Relaxed structures: P42/mnm Bi2MgO6(110) on P41212 SiO2(100)

1 cell of Bi2MgO6(110) on 2 of SiO2(100), with [1-10] along [001]; the film is strained by +1.5% and +0.4% in the plane and −0.3% along its normal. The learned potential PET-MAD placed the film on the substrate, for up to three pairs of terminations. DFT then relaxed up to 6 Å on each side of the interface, with the rest of the substrate held and the rest of the film rigid, and the same atoms of each slab alone.

The interface (28 Bi, 14 Mg, 148 O and 32 Si atoms), relaxed in r2SCAN+rVV10:
222
Lattice="0 6.8552 0 -9.9073 0 0 0 0 56" pbc="T T F"
O -8.771 3.572 6.612
O -3.817 3.572 6.612
O -9.279 6.293 7.092
O -4.325 6.293 7.092
O -6.868 5.474 7.171
O -1.915 5.474 7.171
Si -8.415 4.84 7.375
Si -3.462 4.84 7.375
Si -5.82 6.593 7.417
Si -0.867 6.593 7.417
O -6.242 1.179 7.883
O -1.288 1.179 7.883
O -8.565 4.765 9.032
O -3.611 4.765 9.032
Si -6.471 1.758 9.408
Si -1.517 1.758 9.408
O -8.001 2.177 9.604
O -3.048 2.177 9.604
O -5.515 3.012 9.691
O -0.561 3.012 9.691
Si -8.929 3.47 9.914
Si -3.975 3.47 9.914
O -6.112 0.462 10.316
O -1.158 0.462 10.316
O -8.733 3.877 11.464
O -3.779 3.877 11.464
Si -5.918 0 11.859
Si -0.964 0 11.859
O -9.338 6.405 12.069
O -4.385 6.405 12.069
O -6.862 5.591 12.197
O -1.908 5.591 12.197
Si -8.395 5.141 12.407
Si -3.441 5.141 12.407
O -6.256 1.264 12.803
O -1.303 1.264 12.803
O -8.605 4.691 13.941
O -3.651 4.691 13.941
Si -6.466 1.714 14.336
Si -1.513 1.714 14.336
O -7.999 2.164 14.546
O -3.046 2.164 14.546
O -5.523 2.978 14.674
O -0.569 2.978 14.674
Si -8.943 3.428 14.884
Si -3.989 3.428 14.884
O -6.128 0.45 15.28
O -1.174 0.45 15.28
O -8.733 3.877 16.417
O -3.779 3.877 16.417
Si -5.918 0 16.813
Si -0.964 0 16.813
O -9.338 6.405 17.023
O -4.385 6.405 17.023
O -6.862 5.591 17.151
O -1.908 5.591 17.151
Si -8.395 5.141 17.361
Si -3.441 5.141 17.361
O -6.256 1.264 17.756
O -1.303 1.264 17.756
O -8.605 4.691 18.894
O -3.651 4.691 18.894
Si -6.466 1.714 19.29
Si -1.513 1.714 19.29
O -7.999 2.164 19.5
O -3.046 2.164 19.5
O -5.523 2.978 19.628
O -0.569 2.978 19.628
Si -8.943 3.428 19.838
Si -3.989 3.428 19.838
O -1.207 0.478 20.241
O -6.04 0.503 20.286
O -3.852 3.817 21.382
O -8.675 3.882 21.362
O -9.23 6.44 21.703
Si -0.913 6.69 21.679
Si -5.808 0.007 21.823
O -1.795 5.346 21.757
O -6.754 5.566 22.04
O -4.271 6.355 22.049
Si -3.31 5.059 22.246
Si -8.31 5.213 22.212
O -6.2 1.193 22.833
O -1.39 0.741 22.915
O -0.448 2.962 23.814
O -3.226 4.549 23.773
O -8.681 4.983 23.766
Si -1.198 1.601 24.256
Si -6.38 1.804 24.347
O -7.804 2.61 24.381
O -5.161 2.907 24.473
Si -9.049 3.608 24.514
O -2.698 2.024 24.759
Si -3.659 3.351 24.754
O -0.348 0.783 25.37
O -6.329 0.724 25.486
O -9.607 3.945 26.041
O -3.423 4.006 26.249
O -6.601 4.209 26.349
Mg -6.631 0.652 27.381
Bi -0.026 0.727 27.433
O -1.719 6.213 27.44
Mg -1.72 4.134 27.495
O -8.34 6.235 27.479
O -8.272 2 27.604
O -4.949 2.012 27.624
O -1.705 2.068 27.597
Bi -8.248 4.124 27.623
O -4.911 6.236 27.575
Bi -3.322 0.714 27.684
Bi -5.009 4.133 27.651
O -0.082 4.149 28.791
O -3.312 4.153 28.866
O -6.641 4.13 29
O -6.639 0.662 29.582
O -0.073 0.667 29.584
O -3.313 0.672 29.711
Bi -8.32 0.685 30.893
O -8.323 2.797 30.919
O -4.994 2.796 30.936
O -1.696 2.774 30.934
Bi -0.063 4.12 30.935
O -8.317 5.428 30.933
O -1.697 5.461 30.948
Bi -5.026 0.686 30.966
Mg -1.684 0.69 30.965
Mg -6.655 4.114 30.994
Bi -3.343 4.119 30.963
O -4.997 5.435 30.955
O -3.354 0.715 32.242
O -0.064 0.667 32.243
O -6.663 0.69 32.284
O -6.663 4.118 32.999
O -3.354 4.146 33.041
O -0.064 4.096 33.041
Mg -6.663 0.693 34.343
Bi -3.356 0.689 34.342
Bi -0.059 0.688 34.343
O -8.312 2.01 34.343
O -5.014 2.002 34.341
O -1.702 2.032 34.342
Bi -8.311 4.12 34.343
Bi -5.016 4.114 34.342
Mg -1.709 4.118 34.342
O -8.31 6.233 34.345
O -5.014 6.224 34.344
O -1.715 6.2 34.346
O -3.354 4.143 35.644
O -0.064 4.095 35.645
O -6.663 4.118 35.686
O -6.663 0.69 36.401
O -3.354 0.719 36.443
O -0.064 0.668 36.444
Bi -8.311 0.692 37.745
Bi -5.016 0.687 37.745
Mg -1.709 0.69 37.744
O -8.31 2.805 37.747
O -5.014 2.796 37.746
O -1.715 2.772 37.748
Mg -6.663 4.12 37.745
Bi -3.356 4.117 37.744
Bi -0.059 4.116 37.745
O -8.312 5.438 37.745
O -5.014 5.429 37.743
O -1.702 5.46 37.744
O -3.354 0.715 39.046
O -0.064 0.667 39.047
O -6.663 0.69 39.089
O -6.663 4.118 39.804
O -3.354 4.146 39.845
O -0.064 4.096 39.846
Mg -6.663 0.693 41.148
Bi -3.356 0.689 41.146
Bi -0.059 0.688 41.148
O -8.312 2.01 41.148
O -5.014 2.002 41.145
O -1.702 2.032 41.146
Bi -8.311 4.12 41.147
Bi -5.016 4.114 41.147
Mg -1.709 4.118 41.146
O -8.31 6.233 41.15
O -5.014 6.224 41.148
O -1.715 6.2 41.15
O -3.354 4.143 42.449
O -0.064 4.095 42.45
O -6.663 4.118 42.491
O -6.663 0.69 43.206
O -3.354 0.719 43.247
O -0.064 0.668 43.248
Bi -8.305 0.688 44.501
Bi -5.021 0.691 44.501
Mg -1.71 0.688 44.498
O -1.708 2.761 44.541
O -1.71 5.469 44.539
O -8.302 2.782 44.56
O -5.028 2.786 44.559
Mg -6.665 4.117 44.595
Bi -3.354 4.116 44.566
Bi -0.064 4.116 44.568
O -8.3 5.446 44.56
O -5.025 5.451 44.56
O -3.334 0.691 45.83
O -0.085 0.69 45.831
O -6.663 0.691 45.858
O -6.661 4.112 46.699
O -3.375 4.114 46.655
O -0.043 4.115 46.658
Mg -6.663 0.686 47.834
Bi -3.388 0.683 47.859
Bi -0.029 0.684 47.86
O -8.293 1.948 48.107
O -5.033 1.948 48.101
Bi -8.317 4.114 48.093
Bi -5.006 4.114 48.093
Mg -1.709 4.112 48.113
O -8.289 6.277 48.094
O -5.037 6.277 48.091
O -1.706 1.994 48.199
O -1.705 6.227 48.2
O -3.389 4.121 49.265
O -0.029 4.119 49.265
O -6.663 4.118 49.367

The strained slab of P42/mnm Bi2MgO6(110) alone (28 Bi, 14 Mg and 84 O atoms), relaxed in r2SCAN+rVV10:
126
Lattice="0 6.8552 0 -9.9073 0 0 0 0 38.4" pbc="T T F"
O -6.673 4.121 7.562
O -3.382 4.122 7.692
O -0.057 4.122 7.692
O -1.718 2.008 8.774
Bi -8.334 4.12 8.837
Bi -5.012 4.121 8.837
O -1.718 6.232 8.773
O -8.309 1.956 8.856
O -5.035 1.957 8.857
Mg -1.719 4.12 8.863
O -8.308 6.284 8.86
O -5.036 6.284 8.859
Mg -6.672 0.693 9.1
Bi -3.394 0.693 9.086
Bi -0.044 0.693 9.086
O -6.673 4.12 10.234
O -3.386 4.121 10.305
O -0.053 4.121 10.305
O -6.673 0.695 11.081
O -3.344 0.695 11.113
O -0.094 0.694 11.113
Mg -6.673 4.122 12.338
Bi -8.314 0.693 12.438
Bi -5.031 0.696 12.438
Mg -1.719 0.695 12.449
O -8.31 2.784 12.394
O -5.037 2.789 12.394
O -1.718 2.768 12.413
Bi -3.363 4.123 12.377
Bi -0.075 4.122 12.377
O -8.308 5.455 12.393
O -5.035 5.46 12.391
O -1.72 5.476 12.412
O -6.672 0.695 13.739
O -3.364 0.72 13.697
O -0.074 0.671 13.698
O -6.673 4.122 14.454
O -0.074 4.1 14.496
O -3.364 4.151 14.495
Mg -6.673 0.697 15.798
Bi -3.366 0.693 15.797
Bi -0.069 0.693 15.798
O -8.322 2.015 15.798
O -5.024 2.006 15.796
O -1.711 2.036 15.797
Bi -8.321 4.124 15.798
Bi -5.025 4.119 15.797
Mg -1.719 4.122 15.797
O -8.319 6.237 15.8
O -5.024 6.229 15.799
O -1.724 6.204 15.801
O -6.672 4.122 17.141
O -3.364 4.147 17.099
O -0.074 4.099 17.1
O -6.673 0.695 17.856
O -3.364 0.723 17.898
O -0.074 0.672 17.899
Bi -8.321 0.697 19.2
Bi -5.025 0.691 19.2
Mg -1.719 0.695 19.199
O -8.319 2.81 19.202
O -5.024 2.801 19.201
O -1.724 2.777 19.203
Mg -6.673 4.125 19.2
Bi -3.366 4.121 19.199
Bi -0.069 4.12 19.2
O -8.322 5.442 19.2
O -5.024 5.434 19.198
O -1.711 5.464 19.199
O -6.672 0.695 20.544
O -3.364 0.72 20.501
O -0.074 0.671 20.502
O -6.673 4.122 21.259
O -0.074 4.1 21.301
O -3.364 4.151 21.3
Mg -6.673 0.697 22.602
Bi -3.366 0.693 22.601
Bi -0.069 0.693 22.603
O -8.322 2.015 22.603
O -5.024 2.006 22.601
O -1.711 2.036 22.601
Bi -8.321 4.124 22.602
Bi -5.025 4.119 22.602
Mg -1.719 4.122 22.601
O -8.319 6.237 22.605
O -5.024 6.229 22.603
O -1.724 6.204 22.605
O -6.672 4.122 23.946
O -3.364 4.147 23.904
O -0.074 4.099 23.905
O -6.673 0.695 24.661
O -3.364 0.723 24.702
O -0.074 0.672 24.703
Bi -8.314 0.692 25.956
Bi -5.03 0.695 25.956
Mg -1.72 0.693 25.953
O -8.311 2.786 26.015
O -5.037 2.79 26.014
O -1.717 2.766 25.997
Bi -3.363 4.121 26.021
Bi -0.074 4.12 26.023
O -8.31 5.451 26.015
O -5.035 5.456 26.015
O -1.719 5.474 25.994
Mg -6.675 4.122 26.05
O -6.672 0.695 27.313
O -3.343 0.695 27.285
O -0.094 0.694 27.286
O -3.385 4.119 28.11
O -0.052 4.12 28.113
O -6.671 4.117 28.154
Mg -6.673 0.691 29.289
Bi -3.398 0.687 29.314
Bi -0.039 0.688 29.315
Bi -8.327 4.119 29.548
Bi -5.016 4.119 29.548
O -8.299 6.282 29.549
O -5.047 6.281 29.546
O -8.302 1.952 29.562
O -5.043 1.953 29.556
Mg -1.719 4.116 29.568
O -1.716 1.998 29.654
O -1.715 6.231 29.655
O -3.398 4.125 30.72
O -0.039 4.124 30.72
O -6.672 4.123 30.822

The interface (28 Bi, 14 Mg, 148 O and 32 Si atoms), relaxed in r2SCAN+rVV10:
222
Lattice="0 6.8552 0 -9.9073 0 0 0 0 57.6" pbc="T T F"
O -6.232 0.324 6.678
O -1.278 0.324 6.678
Si -5.951 0.175 8.155
Si -0.997 0.175 8.155
O -9.335 6.581 8.624
O -4.381 6.581 8.624
O -6.78 5.717 8.937
O -1.826 5.717 8.937
O -6.258 1.395 9.224
O -1.304 1.395 9.224
Si -8.303 5.606 9.229
Si -3.35 5.606 9.229
O -8.747 4.533 10.277
O -3.793 4.533 10.277
Si -6.527 1.703 10.763
Si -1.573 1.703 10.763
O -8.092 2.079 10.997
O -3.138 2.079 10.997
O -5.633 2.967 11.243
O -0.68 2.967 11.243
Si -9.031 3.332 11.354
Si -4.078 3.332 11.354
O -6.164 0.414 11.676
O -1.21 0.414 11.676
O -8.733 3.877 12.828
O -3.779 3.877 12.828
Si -5.918 0 13.223
Si -0.964 0 13.223
O -9.338 6.405 13.433
O -4.385 6.405 13.433
O -6.862 5.591 13.561
O -1.908 5.591 13.561
Si -8.395 5.141 13.771
Si -3.441 5.141 13.771
O -6.256 1.264 14.167
O -1.303 1.264 14.167
O -8.605 4.691 15.304
O -3.651 4.691 15.304
Si -6.466 1.714 15.7
Si -1.513 1.714 15.7
O -7.999 2.164 15.91
O -3.046 2.164 15.91
O -5.523 2.978 16.038
O -0.569 2.978 16.038
Si -8.943 3.428 16.248
Si -3.989 3.428 16.248
O -6.128 0.45 16.643
O -1.174 0.45 16.643
O -8.733 3.877 17.781
O -3.779 3.877 17.781
Si -5.918 0 18.177
Si -0.964 0 18.177
O -9.338 6.405 18.387
O -4.385 6.405 18.387
O -6.862 5.591 18.515
O -1.908 5.591 18.515
Si -8.395 5.141 18.725
Si -3.441 5.141 18.725
O -6.256 1.264 19.12
O -1.303 1.264 19.12
O -8.605 4.691 20.258
O -3.651 4.691 20.258
Si -6.466 1.714 20.653
Si -1.513 1.714 20.653
O -7.999 2.164 20.863
O -3.046 2.164 20.863
O -5.523 2.978 20.991
O -0.569 2.978 20.991
Si -8.943 3.428 21.202
Si -3.989 3.428 21.202
O -6.139 0.609 21.781
O -1.228 0.623 21.816
O -3.52 3.897 22.637
O -8.82 3.839 22.737
O -6.741 5.32 23.049
O -9.166 6.458 23.044
O -4.264 6.381 23.168
Si -5.852 6.671 23.173
Si -0.78 0.1 23.293
Si -8.294 5.172 23.471
Si -3.299 5.162 23.607
O -1.777 5.72 23.65
O -0.74 1.148 24.549
O -6.28 0.42 24.605
O -3.77 4.507 24.967
O -8.527 4.978 25.043
O -7.702 2.404 25.186
Si -6.5 1.497 25.807
O -5.123 2.344 25.832
Si -0.969 1.883 25.993
O -2.478 2.424 25.967
Si -3.843 3.296 26.026
Si -8.381 3.658 25.951
O -9.898 3.161 26.296
O -7.314 4.06 27.083
O -6.945 0.944 27.318
O -0.7 0.904 27.327
O -3.97 4.285 27.271
O -3.895 0.835 27.811
Bi -8.816 0.837 28.849
O -8.901 5.585 28.848
Mg -5.534 0.805 28.99
Bi -2.358 0.781 29.036
O -8.901 2.925 29.092
Bi -7.18 4.251 29.098
O -5.598 2.879 29.247
O -2.205 2.911 29.182
Bi -3.905 4.198 29.231
Mg -0.638 4.237 29.212
O -2.228 5.521 29.168
O -5.58 5.583 29.176
O -7.253 0.767 30.239
O -0.586 0.771 30.162
O -3.947 0.805 30.446
O -7.269 4.29 31.187
O -0.598 4.27 31.19
O -3.942 4.261 31.277
Bi -7.238 0.814 32.438
Mg -0.624 0.818 32.425
O -8.891 2.134 32.432
Bi -3.936 0.822 32.492
O -2.249 2.144 32.473
O -5.615 2.165 32.481
Bi -8.881 4.248 32.514
Mg -5.6 4.25 32.504
Bi -2.257 4.25 32.523
O -5.607 6.332 32.496
O -8.898 6.366 32.462
O -2.252 6.354 32.485
O -3.931 4.221 33.788
O -0.622 4.245 33.829
O -7.221 4.269 33.787
O -0.623 0.817 34.544
O -7.221 0.846 34.585
O -3.931 0.795 34.586
Bi -8.883 0.814 35.887
Mg -5.576 0.817 35.886
Bi -2.271 0.819 35.888
O -8.881 2.923 35.889
O -5.582 2.899 35.89
O -2.269 2.932 35.89
Bi -7.223 4.243 35.887
Bi -3.926 4.243 35.888
Mg -0.623 4.247 35.888
O -8.881 5.556 35.886
O -5.568 5.586 35.887
O -2.272 5.565 35.888
O -7.221 0.842 37.189
O -3.931 0.794 37.19
O -0.622 0.817 37.231
O -0.623 4.245 37.946
O -3.931 4.222 37.989
O -7.221 4.273 37.988
Bi -7.223 0.816 39.289
Bi -3.926 0.815 39.29
Mg -0.623 0.819 39.29
O -8.881 2.128 39.288
O -2.272 2.137 39.29
O -5.568 2.159 39.289
Bi -8.883 4.241 39.289
Mg -5.576 4.245 39.289
Bi -2.271 4.247 39.29
O -5.582 6.327 39.293
O -8.881 6.351 39.291
O -2.269 6.36 39.292
O -3.931 4.221 40.592
O -0.622 4.245 40.633
O -7.221 4.269 40.591
O -0.623 0.817 41.349
O -7.221 0.846 41.39
O -3.931 0.795 41.391
Bi -8.883 0.814 42.692
Mg -5.576 0.817 42.691
Bi -2.271 0.819 42.692
O -8.881 2.923 42.693
O -5.582 2.899 42.695
O -2.269 2.932 42.694
Bi -7.223 4.243 42.691
Bi -3.926 4.243 42.692
Mg -0.623 4.247 42.692
O -8.881 5.556 42.69
O -5.568 5.586 42.691
O -2.272 5.565 42.693
O -7.221 0.842 43.994
O -3.931 0.794 43.994
O -0.622 0.817 44.036
O -3.931 4.222 44.793
O -0.623 4.245 44.751
O -7.221 4.273 44.792
Bi -8.888 4.245 46.046
Mg -5.577 4.243 46.042
Bi -2.264 4.242 46.046
Bi -7.221 0.816 46.11
Bi -3.931 0.815 46.113
Mg -0.625 0.816 46.14
O -2.26 2.146 46.105
O -8.892 2.15 46.105
O -5.577 2.169 46.084
O -8.894 6.34 46.103
O -5.575 6.316 46.086
O -2.261 6.336 46.105
O -7.201 4.245 47.375
O -3.952 4.244 47.376
O -0.622 4.245 47.403
O -7.242 0.814 48.2
O -3.91 0.815 48.203
O -0.621 0.811 48.244
Bi -7.255 4.237 49.404
Bi -3.896 4.238 49.404
Mg -0.623 4.241 49.379
Bi -8.873 0.814 49.638
Bi -2.277 0.813 49.638
O -8.904 2.976 49.635
O -2.249 2.977 49.638
O -8.9 5.503 49.646
Mg -5.576 0.811 49.658
O -5.572 2.926 49.745
O -5.573 5.548 49.744
O -2.252 5.502 49.651
O -7.256 0.82 50.81
O -3.896 0.819 50.81
O -0.622 0.817 50.912
